Relaxed point defects in Nb5Si3 (I4/mcm)

Each is one defect in a periodic cell, named by the atoms that it adds and removes. Nearby atoms may have rearranged, and its site needn't be the most stable one. Unless it was free, the lattice is the bulk crystal's, which may come from another functional.

Sb in place of one Nb atom (Nb39SbSi24), relaxed in r2SCAN:
64
Lattice="-6.5861 -6.5861 0 6.5861 -6.5861 0 0 0 11.8817" pbc="T T T"
Nb 0.005 -6.582 0.006
Nb -3.289 -3.288 0.006
Si 2.402 -7.477 0.101
Nb -1.11 -10.989 1.716
Nb -2.203 -7.658 1.748
Nb 4.45 -7.654 1.744
Nb -4.365 -5.496 1.748
Nb 2.225 -5.429 1.744
Nb -1.078 -4.371 1.752
Nb 1.107 -2.186 1.756
Sb 0.854 -9.025 2.152
Si -3.286 -9.863 2.966
Si -6.57 -6.579 2.966
Si -0.037 -6.5 2.992
Si -3.207 -3.33 2.992
Nb 2.217 -7.663 4.149
Nb 1.12 -11.033 4.233
Nb -1.154 -8.759 4.233
Nb -4.384 -7.677 4.182
Nb -2.193 -5.486 4.196
Nb 4.398 -5.481 4.171
Nb 1.112 -4.37 4.174
Nb -1.077 -2.181 4.174
Nb -3.291 -9.877 5.949
Si 0.846 -9.033 5.93
Si 4.144 -7.432 5.93
Nb -6.584 -6.584 5.949
Nb -0.002 -6.58 5.933
Si 2.447 -5.735 5.93
Si -0.838 -4.131 5.939
Nb -3.287 -3.295 5.933
Si 0.853 -2.44 5.94
Si -0.848 -10.727 5.952
Si -2.453 -7.423 5.97
Si -4.13 -5.746 5.97
Nb 1.097 -10.977 7.706
Nb -1.098 -8.783 7.706
Nb -4.393 -7.686 7.711
Nb 2.194 -7.685 7.678
Nb -2.184 -5.477 7.701
Nb 4.385 -5.494 7.701
Nb 1.096 -4.392 7.697
Nb -1.099 -2.197 7.697
Si 0.002 -6.582 8.91
Si 6.579 -6.591 8.903
Si -3.289 -3.291 8.91
Si 3.288 -3.301 8.903
Nb -1.1 -10.98 10.091
Nb 1.119 -8.76 10.084
Nb -2.215 -7.678 10.085
Nb 4.378 -7.687 10.108
Nb -4.385 -5.508 10.085
Nb 2.192 -5.501 10.108
Nb -1.099 -4.392 10.119
Nb 1.094 -2.199 10.1
Si 0.868 -10.729 11.805
Si -0.849 -9.011 11.805
Si 4.123 -5.756 11.845
Nb 0.006 -13.163 11.861
Nb -3.284 -9.873 11.861
Si -4.141 -7.434 11.861
Si -2.439 -5.732 11.865
Si 0.855 -4.134 11.865
Si -0.841 -2.438 11.865

Sb in place of one Si atom (Nb40SbSi23), relaxed in r2SCAN:
64
Lattice="-6.5861 -6.5861 0 6.5861 -6.5861 0 0 0 11.8817" pbc="T T T"
Nb 0.004 -6.584 0.001
Nb -1.141 -10.909 1.731
Nb 4.329 -7.729 1.732
Nb -4.322 -5.439 1.731
Nb 1.149 -2.258 1.731
Nb 1.092 -8.774 1.766
Nb -2.186 -7.672 1.766
Nb 2.195 -5.495 1.767
Nb -1.085 -4.393 1.767
Si -3.289 -9.876 2.972
Sb -6.582 -6.584 2.972
Si 0.004 -6.584 2.972
Si -3.29 -3.292 2.972
Nb 1.15 -10.909 4.213
Nb -1.084 -8.774 4.177
Nb -4.321 -7.73 4.212
Nb 2.195 -7.673 4.177
Nb -2.186 -5.495 4.178
Nb 4.328 -5.438 4.212
Nb 1.093 -4.393 4.177
Nb -1.142 -2.259 4.212
Si -0.837 -10.72 5.948
Si 4.141 -7.425 5.948
Nb 0.004 -6.584 5.943
Si -4.133 -5.744 5.948
Si 0.845 -2.447 5.947
Nb -3.289 -9.877 5.953
Si 0.851 -9.015 5.96
Si -2.427 -7.43 5.959
Nb -6.582 -6.584 5.986
Si 2.435 -5.737 5.96
Si -0.843 -4.153 5.96
Nb -3.289 -3.291 5.953
Nb 1.101 -10.974 7.713
Nb -1.093 -8.781 7.712
Nb -4.386 -7.682 7.713
Nb 2.201 -7.681 7.712
Nb -2.193 -5.487 7.713
Nb 4.394 -5.486 7.713
Nb 1.101 -4.387 7.712
Nb -1.094 -2.195 7.713
Si -3.289 -9.877 8.913
Si -6.582 -6.584 8.913
Si 0.004 -6.584 8.912
Si -3.289 -3.291 8.913
Nb -1.094 -10.973 10.113
Nb 1.101 -8.781 10.113
Nb -2.194 -7.681 10.113
Nb 4.393 -7.682 10.113
Nb -4.386 -5.486 10.113
Nb 2.201 -5.487 10.113
Nb -1.093 -4.386 10.113
Nb 1.102 -2.194 10.113
Nb -6.582 -6.584 11.84
Si 0.845 -10.721 11.878
Nb -3.289 -9.877 11.872
Si -0.843 -9.015 11.865
Si -4.133 -7.424 11.878
Si 2.435 -7.431 11.865
Si -2.428 -5.737 11.866
Si 4.141 -5.743 11.878
Si 0.851 -4.153 11.866
Nb -3.289 -3.291 11.872
Si -0.837 -2.447 11.878
